Relaxed structures from a DFT study of the reaction H* + H* → H2(g) (recombinative desorption) with one atom from each of two neighbouring top atoms that aren't dimerised (GeH-H and GeH-H) on H-covered Ge(001)-2×1, strained by +1.5% in its plane

They can include metastable forms and reference structures, such as a clean host or a free molecule. Learned potentials proposed many of the starting structures, and made any amorphous part.

A slab (Ge112H50), relaxed in r2SCAN+rVV10 with the first 64 atoms held:
162
Lattice="16.241 0 0 0 16.241 0 0 0 32.5" pbc="T T F"
H 2.03 0.848 6
H 6.09 0.848 6
H 10.151 0.848 6
H 14.211 0.848 6
H 2.03 3.212 6
H 6.09 3.212 6
H 10.151 3.212 6
H 14.211 3.212 6
H 2.03 4.908 6
H 6.09 4.908 6
H 10.151 4.908 6
H 14.211 4.908 6
H 2.03 7.272 6
H 6.09 7.272 6
H 10.151 7.272 6
H 14.211 7.272 6
H 2.03 8.969 6
H 6.09 8.969 6
H 10.151 8.969 6
H 14.211 8.969 6
H 2.03 11.333 6
H 6.09 11.333 6
H 10.151 11.333 6
H 14.211 11.333 6
H 2.03 13.029 6
H 6.09 13.029 6
H 10.151 13.029 6
H 14.211 13.029 6
H 2.03 15.393 6
H 6.09 15.393 6
H 10.151 15.393 6
H 14.211 15.393 6
Ge 2.03 2.03 6.987
Ge 6.09 2.03 6.987
Ge 10.151 2.03 6.987
Ge 14.211 2.03 6.987
Ge 2.03 6.09 6.987
Ge 6.09 6.09 6.987
Ge 10.151 6.09 6.987
Ge 14.211 6.09 6.987
Ge 2.03 10.151 6.987
Ge 6.09 10.151 6.987
Ge 10.151 10.151 6.987
Ge 14.211 10.151 6.987
Ge 2.03 14.211 6.987
Ge 6.09 14.211 6.987
Ge 10.151 14.211 6.987
Ge 14.211 14.211 6.987
Ge 0 2.03 8.387
Ge 4.06 2.03 8.387
Ge 8.12 2.03 8.387
Ge 12.181 2.03 8.387
Ge 0 6.09 8.387
Ge 4.06 6.09 8.387
Ge 8.12 6.09 8.387
Ge 12.181 6.09 8.387
Ge 0 10.151 8.387
Ge 4.06 10.151 8.387
Ge 8.12 10.151 8.387
Ge 12.181 10.151 8.387
Ge 0 14.211 8.387
Ge 4.06 14.211 8.387
Ge 8.12 14.211 8.387
Ge 12.181 14.211 8.387
Ge 4.093 0 9.78
Ge 8.087 0 9.779
Ge 12.214 0 9.779
Ge 16.208 0 9.78
Ge 4.086 4.056 9.77
Ge 8.1 4.065 9.789
Ge 12.2 4.065 9.789
Ge 16.215 4.056 9.77
Ge 4.09 8.12 9.777
Ge 8.083 8.121 9.78
Ge 12.218 8.12 9.78
Ge 16.21 8.121 9.777
Ge 4.086 12.185 9.77
Ge 8.1 12.176 9.789
Ge 12.201 12.176 9.789
Ge 16.215 12.185 9.77
Ge 2.03 0 11.083
Ge 10.15 0 11.083
Ge 2.03 4.058 11.081
Ge 10.15 4.099 11.136
Ge 2.03 8.12 11.083
Ge 10.15 8.121 11.08
Ge 10.151 12.142 11.136
Ge 2.03 12.183 11.081
Ge 6.08 4.045 11.244
Ge 14.22 4.045 11.244
Ge 6.081 12.196 11.244
Ge 14.22 12.195 11.244
Ge 6.091 0 11.27
Ge 14.21 0 11.269
Ge 6.084 8.121 11.267
Ge 14.217 8.12 11.267
Ge 2.03 2.029 12.426
Ge 10.15 2.033 12.431
Ge 2.029 6.088 12.423
Ge 2.03 10.153 12.423
Ge 2.03 14.211 12.426
Ge 10.15 14.208 12.431
Ge 10.151 6.156 12.501
Ge 10.15 10.085 12.501
Ge 6.089 2.031 12.717
Ge 14.211 2.031 12.716
Ge 6.074 6.061 12.683
Ge 14.227 6.06 12.683
Ge 6.073 10.181 12.682
Ge 14.227 10.18 12.683
Ge 6.089 14.21 12.717
Ge 14.211 14.21 12.716
Ge 0.13 2.031 13.982
Ge 3.93 2.03 13.982
Ge 8.251 2.031 13.986
Ge 12.05 2.03 13.986
Ge 0.127 6.086 13.973
Ge 3.932 6.086 13.972
Ge 8.192 6.085 13.988
Ge 12.109 6.084 13.988
Ge 0.127 10.155 13.972
Ge 3.932 10.155 13.972
Ge 8.191 10.157 13.988
Ge 12.109 10.156 13.989
Ge 0.13 14.21 13.982
Ge 3.93 14.21 13.983
Ge 8.25 14.211 13.986
Ge 12.05 14.21 13.985
Ge 0.778 0 15.22
Ge 3.281 0 15.22
Ge 8.899 0 15.226
Ge 11.402 0 15.226
Ge 0.779 4.062 15.218
Ge 3.281 4.062 15.218
Ge 8.896 4.065 15.224
Ge 11.406 4.064 15.224
Ge 0.777 8.12 15.204
Ge 3.283 8.12 15.205
Ge 0.778 12.179 15.218
Ge 3.281 12.179 15.219
Ge 8.895 12.177 15.224
Ge 11.405 12.177 15.224
Ge 8.014 8.121 15.341
Ge 12.289 8.12 15.341
H 6.598 8.121 15.944
H 13.707 8.119 15.94
H 9.001 8.121 16.512
H 11.306 8.119 16.516
H 0.263 -0.001 16.671
H 3.796 0.001 16.671
H 8.384 0 16.677
H 11.917 0 16.677
H 0.263 4.063 16.669
H 3.798 4.065 16.668
H 8.392 4.058 16.679
H 11.91 4.059 16.678
H 0.267 8.12 16.657
H 3.792 8.121 16.657
H 0.262 12.175 16.668
H 3.796 12.177 16.669
H 8.391 12.183 16.679
H 11.909 12.183 16.679

A slab (Ge112H48), relaxed in r2SCAN+rVV10 with the first 64 atoms held:
160
Lattice="16.241 0 0 0 16.241 0 0 0 32.5" pbc="T T F"
H 2.03 0.848 6
H 6.09 0.848 6
H 10.151 0.848 6
H 14.211 0.848 6
H 2.03 3.212 6
H 6.09 3.212 6
H 10.151 3.212 6
H 14.211 3.212 6
H 2.03 4.908 6
H 6.09 4.908 6
H 10.151 4.908 6
H 14.211 4.908 6
H 2.03 7.272 6
H 6.09 7.272 6
H 10.151 7.272 6
H 14.211 7.272 6
H 2.03 8.969 6
H 6.09 8.969 6
H 10.151 8.969 6
H 14.211 8.969 6
H 2.03 11.333 6
H 6.09 11.333 6
H 10.151 11.333 6
H 14.211 11.333 6
H 2.03 13.029 6
H 6.09 13.029 6
H 10.151 13.029 6
H 14.211 13.029 6
H 2.03 15.393 6
H 6.09 15.393 6
H 10.151 15.393 6
H 14.211 15.393 6
Ge 2.03 2.03 6.987
Ge 6.09 2.03 6.987
Ge 10.151 2.03 6.987
Ge 14.211 2.03 6.987
Ge 2.03 6.09 6.987
Ge 6.09 6.09 6.987
Ge 10.151 6.09 6.987
Ge 14.211 6.09 6.987
Ge 2.03 10.151 6.987
Ge 6.09 10.151 6.987
Ge 10.151 10.151 6.987
Ge 14.211 10.151 6.987
Ge 2.03 14.211 6.987
Ge 6.09 14.211 6.987
Ge 10.151 14.211 6.987
Ge 14.211 14.211 6.987
Ge 0 2.03 8.387
Ge 4.06 2.03 8.387
Ge 8.12 2.03 8.387
Ge 12.181 2.03 8.387
Ge 0 6.09 8.387
Ge 4.06 6.09 8.387
Ge 8.12 6.09 8.387
Ge 12.181 6.09 8.387
Ge 0 10.151 8.387
Ge 4.06 10.151 8.387
Ge 8.12 10.151 8.387
Ge 12.181 10.151 8.387
Ge 0 14.211 8.387
Ge 4.06 14.211 8.387
Ge 8.12 14.211 8.387
Ge 12.181 14.211 8.387
Ge 4.092 0 9.779
Ge 8.088 0 9.779
Ge 12.213 0 9.779
Ge 16.209 0 9.779
Ge 4.092 4.06 9.779
Ge 8.088 4.06 9.779
Ge 12.213 4.06 9.779
Ge 16.209 4.06 9.779
Ge 4.092 8.12 9.779
Ge 8.088 8.12 9.779
Ge 12.213 8.121 9.779
Ge 16.209 8.121 9.78
Ge 4.093 12.18 9.779
Ge 8.088 12.181 9.78
Ge 12.213 12.181 9.779
Ge 16.209 12.181 9.779
Ge 2.03 0 11.085
Ge 10.151 0 11.084
Ge 2.03 4.06 11.085
Ge 10.15 4.06 11.084
Ge 2.03 8.12 11.084
Ge 10.15 8.121 11.085
Ge 2.03 12.181 11.085
Ge 10.15 12.181 11.084
Ge 6.09 0 11.268
Ge 14.211 0 11.268
Ge 6.09 4.06 11.267
Ge 14.211 4.06 11.267
Ge 6.09 8.121 11.267
Ge 14.211 8.121 11.268
Ge 6.09 12.181 11.268
Ge 14.211 12.181 11.267
Ge 2.03 2.03 12.428
Ge 10.15 2.03 12.428
Ge 2.03 6.091 12.428
Ge 10.15 6.09 12.427
Ge 2.03 10.15 12.427
Ge 10.15 10.15 12.428
Ge 2.03 14.211 12.429
Ge 10.15 14.211 12.428
Ge 6.09 2.031 12.718
Ge 14.21 2.03 12.718
Ge 6.09 6.09 12.718
Ge 14.21 6.09 12.718
Ge 6.09 10.15 12.718
Ge 14.21 10.151 12.718
Ge 6.09 14.211 12.718
Ge 14.211 14.211 12.718
Ge 0.129 2.03 13.983
Ge 3.93 2.03 13.983
Ge 8.25 2.031 13.984
Ge 12.051 2.03 13.983
Ge 0.129 6.09 13.983
Ge 3.93 6.091 13.984
Ge 8.25 6.091 13.983
Ge 12.051 6.09 13.983
Ge 0.129 10.151 13.983
Ge 3.93 10.151 13.983
Ge 8.249 10.151 13.983
Ge 12.05 10.15 13.984
Ge 0.13 14.211 13.984
Ge 3.931 14.211 13.984
Ge 8.25 14.211 13.983
Ge 12.051 14.211 13.983
Ge 0.779 0.001 15.223
Ge 3.282 0 15.223
Ge 8.898 0 15.222
Ge 11.401 0 15.222
Ge 0.777 4.06 15.222
Ge 3.281 4.06 15.222
Ge 8.899 4.061 15.223
Ge 11.401 4.06 15.221
Ge 0.778 8.121 15.222
Ge 3.281 8.121 15.221
Ge 8.898 8.12 15.223
Ge 11.401 8.12 15.223
Ge 0.779 12.181 15.222
Ge 3.281 12.181 15.222
Ge 8.898 12.181 15.221
Ge 11.4 12.181 15.222
H 0.265 0 16.675
H 3.796 0.001 16.674
H 8.384 0 16.673
H 11.914 0.001 16.673
H 0.263 4.06 16.674
H 3.795 4.061 16.673
H 8.386 4.061 16.674
H 11.915 4.06 16.672
H 0.264 8.12 16.673
H 3.795 8.123 16.672
H 8.384 8.119 16.674
H 11.914 8.12 16.674
H 0.265 12.179 16.674
H 3.795 12.181 16.674
H 8.384 12.183 16.673
H 11.914 12.181 16.673
